Relaxed structures: I4/mmm Bi2O2Te(101) on Fm-3m NaCl(100)

4 cells of Bi2O2Te(101) on 7 of NaCl(100), with [13-1] along [01-3]; the film is strained by +3.8% and −1.8% in the plane and −0.4% along its normal. The learned potential PET-MAD placed the film on the substrate, for up to three pairs of terminations. DFT then relaxed up to 6 Å on each side of the interface, with the rest of the substrate held and the rest of the film rigid, and the same atoms of each slab alone.

The interface (48 Bi, 49 Cl, 49 Na, 48 O and 24 Te atoms), relaxed in r2SCAN+rVV10:
218
Lattice="3.9255 7.8509 0 -11.7764 3.9255 0 0 0 53.76" pbc="T T F"
Cl -1.96 1.96 6.609
Cl -9.811 5.886 6.609
Cl -5.885 5.886 6.609
Cl -1.96 5.886 6.609
Cl 1.966 5.886 6.609
Cl -5.885 9.811 6.609
Cl -1.96 9.811 6.609
Na -11.773 3.925 6.715
Na -7.848 3.925 6.715
Na -3.922 3.925 6.715
Na 0.003 3.925 6.715
Na -7.848 7.85 6.715
Na -3.922 7.85 6.715
Na 0.003 7.85 6.715
Na -5.877 1.968 9.423
Na -1.952 1.968 9.423
Na -9.803 5.893 9.423
Na -5.877 5.893 9.423
Na -1.952 5.893 9.423
Na 1.974 5.893 9.423
Na -5.877 9.819 9.423
Cl -11.774 3.925 9.454
Cl -7.848 3.925 9.454
Cl -3.923 3.925 9.454
Cl 0.002 3.925 9.454
Cl -7.848 7.85 9.454
Cl -3.923 7.85 9.454
Cl 0.002 7.85 9.454
Na 0 0 12.221
Cl -5.888 1.963 12.221
Cl -1.963 1.963 12.221
Na -7.851 3.925 12.221
Na -3.926 3.925 12.221
Na 0 3.926 12.221
Cl -9.814 5.888 12.221
Cl -5.888 5.888 12.221
Cl -1.963 5.888 12.221
Cl 1.963 5.888 12.221
Na -7.851 7.851 12.221
Na -3.925 7.851 12.221
Na 0 7.851 12.221
Cl -5.888 9.814 12.221
Cl 0 0 14.997
Na -5.888 1.963 14.997
Na -1.963 1.963 14.997
Cl -7.851 3.925 14.997
Cl -3.926 3.925 14.997
Cl 0 3.926 14.997
Na -9.814 5.888 14.997
Na -5.888 5.888 14.997
Na -1.963 5.888 14.997
Na 1.963 5.888 14.997
Cl -7.851 7.851 14.997
Cl -3.925 7.851 14.997
Cl 0 7.851 14.997
Na -5.888 9.814 14.997
Na 0 0 17.772
Cl -5.888 1.963 17.772
Cl -1.963 1.963 17.772
Na -7.851 3.925 17.772
Na -3.926 3.925 17.772
Na 0 3.926 17.772
Cl -9.814 5.888 17.772
Cl -5.888 5.888 17.772
Cl -1.963 5.888 17.772
Cl 1.963 5.888 17.772
Na -7.851 7.851 17.772
Na -3.925 7.851 17.772
Na 0 7.851 17.772
Cl -5.888 9.814 17.772
Na -1.977 1.934 20.536
Cl -3.931 3.911 20.505
Cl -0.017 3.929 20.488
Na 1.969 5.911 20.538
Cl -7.86 7.858 20.547
Na -5.864 9.805 20.521
Na -1.989 9.773 20.52
Cl -11.769 3.935 20.617
Cl -7.84 3.945 20.576
Na -9.815 5.887 20.553
Na -5.867 5.921 20.564
Na -1.982 5.931 20.576
Cl -3.928 7.849 20.571
Cl 0.004 7.844 20.635
Na 0.001 3.904 23.121
Na -3.982 3.976 23.153
Na -7.909 4.045 23.343
Cl 1.988 5.847 23.324
Na -7.781 7.772 23.284
Cl -5.879 9.838 23.274
Cl -1.984 9.781 23.292
Cl -2.001 2.002 23.359
Cl -1.934 5.785 23.402
Cl -5.865 5.886 23.369
Cl -9.841 5.969 23.374
Na -0.023 0.066 23.512
Na 0.032 7.807 23.655
Na -3.8 7.685 24.062
Bi -5.952 2.459 26.249
Bi -2.026 3.419 26.231
Bi 1.874 4.426 26.216
O -3.534 8.641 26.323
Bi -6.045 9.413 26.25
O -3.638 1.821 26.449
O -7.617 7.758 26.411
O 0.215 2.833 26.463
Te 3.311 7.1 26.983
Te -8.439 4.133 27.054
Te -4.494 5.139 27.16
Te -0.568 6.102 27.157
O -1.787 2.709 28.287
O -9.631 7.608 28.262
O -5.67 8.587 28.266
O -1.774 9.575 28.302
Bi -3.499 7.916 28.382
Bi 0.415 2.094 28.489
Bi -7.428 6.997 28.451
Bi 0.41 8.951 28.496
Bi -6.159 3.453 29.812
Bi -2.252 4.451 29.802
Bi 1.686 5.408 29.808
Bi -6.103 10.311 29.819
O -3.928 2.803 30.116
O 0.02 3.772 30.097
O -7.833 8.667 30.081
O -3.928 9.678 30.13
Te -8.844 5.239 31.037
Te 2.935 8.174 31.04
Te -4.911 6.217 31.05
Te -0.983 7.184 31.063
O -5.991 2.824 31.975
O -2.066 3.806 31.975
O 1.86 4.787 31.975
O -5.991 9.694 31.975
Bi -3.787 2.19 32.343
Bi 0.138 3.172 32.343
Bi -7.713 8.079 32.343
Bi -3.787 9.06 32.343
Bi -10.377 3.555 33.494
Bi -6.451 4.536 33.494
Bi -2.526 5.517 33.494
Bi 1.4 6.499 33.494
O -8.169 2.924 33.859
O -4.244 3.906 33.859
O -0.318 4.887 33.859
O -8.169 9.794 33.859
Te -1.364 1.481 34.806
Te -9.215 6.388 34.806
Te -5.289 7.37 34.806
Te -1.364 8.351 34.806
O -6.342 3.966 35.756
O -2.417 4.947 35.756
O 1.508 5.929 35.756
O -6.342 10.835 35.756
Bi -4.138 3.332 36.124
Bi -0.213 4.313 36.124
Bi -8.064 9.22 36.124
Bi -4.138 10.201 36.124
Bi -10.728 4.696 37.275
Bi -6.803 5.677 37.275
Bi -2.877 6.659 37.275
Bi 1.048 7.64 37.275
O -8.52 4.066 37.64
O -4.595 5.047 37.64
O -0.669 6.028 37.64
O 3.256 7.01 37.64
Te -1.715 2.623 38.587
Te -9.566 7.53 38.587
Te -5.64 8.511 38.587
Te -1.715 9.492 38.587
O -10.619 4.126 39.537
O -6.694 5.107 39.537
O -2.768 6.088 39.537
O 1.157 7.07 39.537
Bi -8.415 3.492 39.905
Bi -4.489 4.473 39.905
Bi -0.564 5.455 39.905
Bi -8.415 10.361 39.905
Bi 0.697 1.912 41.056
Bi -7.154 6.819 41.056
Bi -3.228 7.8 41.056
Bi 0.697 8.782 41.056
O -8.871 5.207 41.421
O -4.946 6.188 41.421
O -1.021 7.17 41.421
O 2.905 8.151 41.421
Te -5.991 2.783 42.368
Te -2.066 3.764 42.368
Te 1.859 4.746 42.368
Te -5.991 9.652 42.368
O -10.934 5.241 43.303
O -7.008 6.222 43.303
O -3.083 7.203 43.303
O 0.843 8.185 43.303
Bi -8.765 4.535 43.613
Bi -4.839 5.516 43.613
Bi -0.914 6.497 43.613
Bi 3.012 7.479 43.613
Bi -3.546 1.989 44.901
Bi 0.379 2.97 44.901
Bi -7.472 7.877 44.901
Bi -3.547 8.858 44.901
O -1.305 1.394 45.136
O -9.156 6.301 45.136
O -5.231 7.282 45.136
O -1.305 8.263 45.136
Te -6.346 3.926 46.257
Te -2.421 4.908 46.257
Te 1.505 5.889 46.257
Te -6.346 10.796 46.257
O -3.33 1.247 46.912
O 0.595 2.229 46.912
O -7.256 7.135 46.912
O -3.331 8.117 46.912
Bi -1.165 0.64 47.176
Bi -9.016 5.547 47.176
Bi -5.09 6.528 47.176
Bi -1.165 7.51 47.176

The strained slab of I4/mmm Bi2O2Te(101) alone (48 Bi, 48 O and 24 Te atoms), relaxed in r2SCAN+rVV10:
120
Lattice="3.9255 7.8509 0 -11.7764 3.9255 0 0 0 34.56" pbc="T T F"
Bi -5.944 2.441 6.802
Bi -2.019 3.422 6.802
Bi 1.907 4.404 6.802
Bi -5.944 9.31 6.803
O -3.663 1.843 7.056
O 0.263 2.825 7.056
O -7.589 7.732 7.056
O -3.663 8.713 7.056
Te -8.449 4.065 7.71
Te -4.523 5.046 7.711
Te -0.597 6.027 7.711
Te 3.328 7.009 7.711
O -1.777 2.689 8.83
O -9.628 7.597 8.83
O -5.703 8.578 8.831
O -1.777 9.559 8.83
Bi 0.431 2.084 9.063
Bi -7.42 6.992 9.063
Bi -3.495 7.973 9.064
Bi 0.431 8.954 9.063
Bi -6.114 3.475 10.377
Bi -2.189 4.457 10.377
Bi 1.737 5.438 10.377
Bi -6.114 10.345 10.377
O -3.924 2.772 10.672
O 0.001 3.754 10.672
O -7.85 8.661 10.672
O -3.925 9.642 10.672
Te -8.857 5.216 11.632
Te -4.931 6.197 11.632
Te -1.006 7.179 11.633
Te 2.92 8.16 11.633
O -5.99 2.819 12.553
O -2.065 3.8 12.553
O 1.861 4.782 12.553
O -5.99 9.688 12.553
Bi -3.786 2.185 12.921
Bi 0.139 3.166 12.921
Bi -7.712 8.073 12.921
Bi -3.786 9.054 12.921
Bi -10.376 3.549 14.071
Bi -6.45 4.53 14.071
Bi -2.525 5.512 14.071
Bi 1.401 6.493 14.071
O -8.168 2.919 14.437
O -4.243 3.9 14.437
O -0.317 4.881 14.437
O -8.168 9.788 14.437
Te -1.363 1.476 15.384
Te -9.213 6.383 15.384
Te -5.288 7.364 15.384
Te -1.363 8.345 15.384
O -6.341 3.96 16.334
O -2.416 4.942 16.334
O 1.509 5.923 16.334
O -6.341 10.83 16.334
Bi -4.137 3.326 16.702
Bi -0.212 4.307 16.702
Bi -8.063 9.214 16.702
Bi -4.137 10.196 16.702
Bi -10.727 4.69 17.852
Bi -6.801 5.672 17.852
Bi -2.876 6.653 17.852
Bi 1.049 7.635 17.852
O -8.519 4.06 18.218
O -4.594 5.041 18.218
O -0.668 6.023 18.218
O 3.257 7.004 18.218
Te -1.714 2.617 19.165
Te -9.565 7.524 19.165
Te -5.639 8.505 19.165
Te -1.714 9.487 19.165
O -10.618 4.12 20.115
O -6.693 5.102 20.115
O -2.767 6.083 20.115
O 1.158 7.064 20.115
Bi -8.414 3.486 20.483
Bi -4.489 4.467 20.483
Bi -0.563 5.449 20.483
Bi -8.414 10.356 20.483
Bi 0.698 1.906 21.634
Bi -7.153 6.813 21.634
Bi -3.227 7.795 21.634
Bi 0.698 8.776 21.634
O -8.87 5.201 21.999
O -4.945 6.183 21.999
O -1.02 7.164 21.999
O 2.906 8.145 21.999
Te -5.99 2.777 22.946
Te -2.065 3.758 22.946
Te 1.86 4.74 22.946
Te -5.99 9.647 22.946
O -10.933 5.235 23.881
O -7.007 6.216 23.881
O -3.082 7.198 23.881
O 0.844 8.179 23.881
Bi -8.764 4.529 24.191
Bi -4.838 5.51 24.191
Bi -0.913 6.492 24.191
Bi 3.013 7.473 24.191
Bi -3.546 1.983 25.479
Bi 0.38 2.964 25.479
Bi -7.471 7.871 25.479
Bi -3.546 8.852 25.479
O -1.304 1.388 25.713
O -9.155 6.295 25.713
O -5.229 7.276 25.713
O -1.304 8.258 25.713
Te -6.345 3.921 26.835
Te -2.42 4.902 26.835
Te 1.506 5.883 26.835
Te -6.345 10.79 26.835
O -3.33 1.242 27.49
O 0.596 2.223 27.49
O -7.255 7.13 27.49
O -3.33 8.111 27.49
Bi -1.164 0.634 27.754
Bi -9.015 5.541 27.754
Bi -5.089 6.523 27.754
Bi -1.164 7.504 27.754
